Relaxed structures: R-3m AgInO2(01-12) on F-43m BAs(110)

3 cells of AgInO2(01-12) on 4 of BAs(110), with [01-1-1] along [1-10]; the film is strained by +2.7% and −2.7% in the plane and −0.4% along its normal. The learned potential PET-MAD placed the film on the substrate, for up to three pairs of terminations. DFT then relaxed up to 6 Å on each side of the interface, with the rest of the substrate held and the rest of the film rigid, and the same atoms of each slab alone.

The interface (27 Ag, 56 As, 56 B, 27 In and 54 O atoms), relaxed in r2SCAN+rVV10:
220
Lattice="6.7606 0 0 0 9.5609 0 0 0 60.48" pbc="T T F"
As 3.377 1.116 6.904
As 6.757 1.116 6.904
As 3.377 5.897 6.904
As 6.757 5.897 6.904
B 1.687 2.119 7.431
B 5.068 2.119 7.431
B 1.687 6.899 7.431
B 5.068 6.899 7.431
As 1.69 3.611 8.746
As 5.07 3.611 8.746
B 3.379 4.776 8.73
B 6.76 4.776 8.73
As 1.69 8.392 8.746
As 5.07 8.392 8.746
B 3.379 9.556 8.73
B 6.76 9.556 8.73
As 0.003 1.188 10.432
As 3.383 1.188 10.432
B 1.693 2.383 10.448
B 5.073 2.383 10.448
As 0.003 5.969 10.432
As 3.383 5.969 10.432
B 1.693 7.164 10.448
B 5.073 7.164 10.448
B 0 0 12.124
B 3.38 0 12.124
As 1.69 3.585 12.124
As 5.07 3.585 12.124
B 0 4.78 12.124
B 3.38 4.78 12.124
As 1.69 8.366 12.124
As 5.07 8.366 12.124
As 0 1.195 13.814
As 3.38 1.195 13.814
B 1.69 2.39 13.814
B 5.07 2.39 13.814
As 0 5.976 13.814
As 3.38 5.976 13.814
B 1.69 7.171 13.814
B 5.07 7.171 13.814
B 0 0 15.504
B 3.38 0 15.504
As 1.69 3.585 15.504
As 5.07 3.585 15.504
B 0 4.78 15.504
B 3.38 4.78 15.504
As 1.69 8.366 15.504
As 5.07 8.366 15.504
As 0 1.195 17.194
As 3.38 1.195 17.194
B 1.69 2.39 17.194
B 5.07 2.39 17.194
As 0 5.976 17.194
As 3.38 5.976 17.194
B 1.69 7.171 17.194
B 5.07 7.171 17.194
B 0 0 18.884
B 3.38 0 18.884
As 1.69 3.585 18.884
As 5.07 3.585 18.884
B 0 4.78 18.884
B 3.38 4.78 18.884
As 1.69 8.366 18.884
As 5.07 8.366 18.884
As 0 1.195 20.575
As 3.38 1.195 20.575
B 1.69 2.39 20.575
B 5.07 2.39 20.575
As 0 5.976 20.575
As 3.38 5.976 20.575
B 1.69 7.171 20.575
B 5.07 7.171 20.575
B 0 0 22.265
B 3.38 0 22.265
As 1.69 3.585 22.265
As 5.07 3.585 22.265
B 0 4.78 22.265
B 3.38 4.78 22.265
As 1.69 8.366 22.265
As 5.07 8.366 22.265
As 0 1.195 23.955
As 3.38 1.195 23.955
B 1.69 2.39 23.955
B 5.07 2.39 23.955
As 0 5.976 23.955
As 3.38 5.976 23.955
B 1.69 7.171 23.955
B 5.07 7.171 23.955
B 6.75 0.003 25.633
As 1.701 3.582 25.6
B 6.753 4.747 25.61
As 1.686 8.374 25.637
As 5.066 8.381 25.633
B 3.384 0.01 25.678
As 5.068 3.564 25.667
B 3.397 4.779 25.667
B 1.694 2.319 27.214
As 6.755 1.165 27.349
As 6.726 5.993 27.28
B 1.697 7.122 27.275
B 5.069 7.215 27.318
As 3.398 1.162 27.45
B 5.078 2.38 27.377
As 3.406 6.009 27.354
As 1.688 3.664 28.699
B 6.635 4.581 28.713
As 1.705 8.283 28.928
B 0.059 9.51 29.006
B 3.309 4.904 29.139
As 5.137 8.313 29.079
As 4.982 3.573 29.197
B 3.385 9.451 29.309
O 1.972 2.671 30.132
O 3.052 5.415 30.439
O 3.215 0.396 30.589
Ag 5.508 6.375 30.741
In 0.832 0.953 30.91
Ag 4.797 2.205 31.438
In 1.736 7.281 31.358
In 1.768 4.043 31.659
Ag 4.875 8.907 31.925
O 0.503 5.665 32.006
O 0.312 2.525 32.211
O 0.419 8.811 32.159
O 2.397 7.219 33.43
O 2.394 0.915 33.691
O 2.374 4.085 33.651
Ag 4.391 7.209 34.145
Ag 4.36 0.927 34.242
In 0.993 2.425 34.205
Ag 4.398 4.043 34.211
In 0.968 5.691 34.174
In 1.075 8.88 34.157
O 6.414 7.273 34.742
O 6.371 0.855 34.776
O 6.413 4.083 34.754
O 1.447 2.488 36.304
O 1.447 5.675 36.304
O 1.447 8.862 36.304
In 0.1 0.877 36.883
Ag 3.481 2.463 36.881
In 0.1 4.064 36.883
Ag 3.481 5.65 36.881
In 0.1 7.251 36.883
Ag 3.481 8.837 36.881
O 5.513 2.453 37.463
O 5.513 5.64 37.463
O 5.513 8.827 37.463
O 0.61 0.895 39.012
O 0.61 4.082 39.012
O 0.61 7.269 39.012
Ag 2.643 0.869 39.588
In 6.024 2.47 39.59
Ag 2.643 4.056 39.588
In 6.024 5.657 39.59
Ag 2.643 7.243 39.588
In 6.024 8.844 39.59
O 4.676 0.859 40.171
O 4.676 4.046 40.171
O 4.676 7.233 40.171
O 6.533 2.488 41.719
O 6.533 5.675 41.719
O 6.533 8.862 41.719
In 5.186 0.877 42.298
Ag 1.806 2.463 42.296
In 5.186 4.064 42.298
Ag 1.806 5.65 42.296
In 5.186 7.251 42.298
Ag 1.806 8.837 42.296
O 3.839 2.453 42.878
O 3.839 5.64 42.878
O 3.839 8.827 42.878
O 5.696 0.895 44.427
O 5.696 4.082 44.427
O 5.696 7.269 44.427
Ag 0.969 0.869 45.004
In 4.349 2.47 45.006
Ag 0.969 4.056 45.004
In 4.349 5.657 45.006
Ag 0.969 7.243 45.004
In 4.349 8.844 45.006
O 3.002 0.859 45.586
O 3.002 4.046 45.586
O 3.002 7.233 45.586
O 4.859 2.488 47.135
O 4.859 5.675 47.135
O 4.859 8.862 47.135
In 3.512 0.877 47.713
Ag 0.132 2.463 47.711
In 3.512 4.064 47.713
Ag 0.132 5.65 47.711
In 3.512 7.251 47.713
Ag 0.132 8.837 47.711
O 2.164 2.453 48.294
O 2.164 5.64 48.294
O 2.164 8.827 48.294
O 3.959 0.868 49.856
O 3.959 4.054 49.856
O 3.959 7.242 49.856
Ag 5.987 0.861 50.334
Ag 5.987 4.048 50.334
Ag 5.987 7.235 50.334
In 2.62 2.461 50.427
In 2.62 5.648 50.427
In 2.62 8.835 50.427
O 1.244 0.866 50.876
O 1.244 4.053 50.876
O 1.244 7.24 50.876
O 2.934 2.459 52.624
O 2.934 5.646 52.624
O 2.934 8.833 52.624
In 1.468 0.867 53.021
Ag 5.039 2.459 52.976
In 1.468 4.054 53.021
Ag 5.039 5.646 52.976
In 1.468 7.241 53.021
Ag 5.039 8.833 52.976
O 0.281 2.46 53.616
O 0.281 5.647 53.616
O 0.281 8.834 53.616

The strained slab of R-3m AgInO2(01-12) alone (27 Ag, 27 In and 54 O atoms), relaxed in r2SCAN+rVV10:
108
Lattice="6.7606 0 0 0 9.5609 0 0 0 35.84" pbc="T T F"
O 3.364 2.459 6.615
O 3.364 5.646 6.615
O 3.364 8.833 6.615
In 2.172 0.866 7.196
Ag 5.365 2.459 7.242
In 2.172 4.052 7.196
Ag 5.364 5.646 7.242
In 2.172 7.239 7.196
Ag 5.365 8.833 7.242
O 0.704 2.459 7.587
O 0.704 5.646 7.587
O 0.704 8.833 7.587
O 2.393 0.865 9.334
O 2.393 4.052 9.334
O 2.393 7.239 9.334
In 1.017 2.458 9.79
In 1.017 5.645 9.79
In 1.017 8.832 9.79
Ag 4.406 0.864 9.878
Ag 4.406 4.052 9.878
Ag 4.406 7.239 9.878
O 6.433 0.865 10.352
O 6.433 4.051 10.352
O 6.433 7.238 10.352
O 1.462 2.468 11.924
O 1.462 5.655 11.924
O 1.462 8.842 11.924
In 0.115 0.856 12.502
Ag 3.495 2.442 12.5
In 0.115 4.043 12.502
Ag 3.495 5.629 12.5
In 0.115 7.23 12.502
Ag 3.495 8.816 12.5
O 5.528 2.432 13.083
O 5.528 5.619 13.083
O 5.528 8.806 13.083
O 0.625 0.874 14.631
O 0.625 4.061 14.631
O 0.625 7.248 14.631
Ag 2.658 0.849 15.208
In 6.039 2.45 15.21
Ag 2.658 4.035 15.208
In 6.039 5.637 15.21
Ag 2.658 7.223 15.208
In 6.039 8.824 15.21
O 4.691 0.839 15.79
O 4.691 4.026 15.79
O 4.691 7.213 15.79
O 6.548 2.468 17.339
O 6.548 5.655 17.339
O 6.548 8.842 17.339
In 5.201 0.856 17.918
Ag 1.821 2.442 17.916
In 5.201 4.043 17.918
Ag 1.821 5.629 17.916
In 5.201 7.23 17.918
Ag 1.821 8.816 17.916
O 3.854 2.432 18.498
O 3.854 5.619 18.498
O 3.854 8.806 18.498
O 5.711 0.874 20.047
O 5.711 4.061 20.047
O 5.711 7.248 20.047
Ag 0.984 0.849 20.623
In 4.364 2.45 20.625
Ag 0.984 4.035 20.623
In 4.364 5.637 20.625
Ag 0.984 7.223 20.623
In 4.364 8.824 20.625
O 3.016 0.839 21.206
O 3.016 4.026 21.206
O 3.016 7.213 21.206
O 4.874 2.468 22.754
O 4.874 5.655 22.754
O 4.874 8.842 22.754
In 3.527 0.856 23.333
Ag 0.147 2.442 23.331
In 3.527 4.043 23.333
Ag 0.147 5.629 23.331
In 3.527 7.23 23.333
Ag 0.147 8.816 23.331
O 2.179 2.432 23.913
O 2.179 5.619 23.913
O 2.179 8.806 23.913
O 3.974 0.847 25.476
O 3.974 4.034 25.476
O 3.974 7.221 25.476
Ag 6.002 0.841 25.954
In 2.635 2.44 26.047
Ag 6.002 4.027 25.954
In 2.635 5.627 26.047
Ag 6.002 7.215 25.954
In 2.635 8.814 26.047
O 1.259 0.845 26.495
O 1.259 4.032 26.495
O 1.259 7.219 26.495
O 2.949 2.438 28.244
O 2.949 5.625 28.244
O 2.949 8.812 28.244
In 1.483 0.846 28.641
Ag 5.054 2.438 28.595
In 1.483 4.033 28.641
Ag 5.054 5.625 28.595
In 1.483 7.22 28.641
Ag 5.054 8.812 28.595
O 0.296 2.439 29.236
O 0.296 5.626 29.236
O 0.296 8.813 29.236
